Relaxed point defects in Ba2Nb2O7 (C2/m)

Each is one defect in a periodic cell, named by the atoms that it adds and removes. Nearby atoms may have rearranged, and its site needn't be the most stable one. Unless it was free, the lattice is the bulk crystal's, which may come from another functional.

One O vacancy (Ba12Nb12O41), relaxed in r2SCAN:
65
Lattice="0 10.4999 0 2.1945 0 -10.686 -12.0002 -15.7498 -0.0351" pbc="T T T"
Ba -5.868 -7.297 -10.611
Ba -5.868 -3.203 -10.611
O -4.135 -1.498 -9.486
O -4.135 1.498 -9.486
O -0.138 3.751 -9.471
O -0.138 6.749 -9.471
O -8.335 -6.743 -9.393
O -8.335 -3.757 -9.393
O -0.906 0 -9.22
O -9.3 -10.5 -9.142
O -5.132 -5.25 -9.093
Nb -4.541 0 -8.518
Nb -0.408 5.25 -8.459
Nb -8.711 -5.25 -8.419
O -6.433 -10.5 -8.13
O -2.276 5.25 -7.934
Nb -8.301 -10.5 -7.605
Nb 0.003 0 -7.645
Nb -4.168 -5.25 -7.546
O -3.576 0 -6.971
O 0.591 5.25 -6.922
O -7.802 -5.25 -6.844
O -0.373 -1.493 -6.671
O -0.373 1.493 -6.671
O -8.571 -11.999 -6.593
O -8.571 -9.001 -6.593
O -4.573 -6.748 -6.578
O -4.573 -3.752 -6.578
Ba -2.84 -2.047 -5.453
Ba -2.84 2.047 -5.453
Ba -6.912 -7.318 -5.351
Ba -6.912 -3.182 -5.351
Ba -10.867 -12.565 -5.325
Ba -10.867 -8.435 -5.325
O -5.174 -1.503 -4.17
O -5.174 1.503 -4.17
O -1.268 3.756 -4.152
O -1.268 6.744 -4.152
O -9.208 -6.766 -4.061
O -9.208 -3.733 -4.061
O -2.253 0 -3.869
O -10.241 -10.5 -3.755
O -6.376 -5.25 -3.742
Nb -5.509 0 -3.181
Nb -1.641 5.25 -3.162
Nb -9.558 -5.25 -3.101
O -3.518 -5.25 -2.679
O -7.385 0 -2.699
O 0.549 0 -2.671
Nb -1.345 0 -2.277
Nb -9.262 -10.5 -2.216
Nb -5.394 -5.25 -2.197
O -4.527 0 -1.636
O -0.661 5.25 -1.623
O -8.65 -5.25 -1.509
O -1.695 -1.517 -1.317
O -1.695 1.517 -1.317
O -9.635 -11.994 -1.226
O -9.635 -9.006 -1.226
O -5.729 -6.753 -1.208
O -5.729 -3.747 -1.208
Ba -0.035 3.185 -0.053
Ba -0.035 7.315 -0.053
Ba -3.991 -2.068 -0.027
Ba -3.991 2.068 -0.027
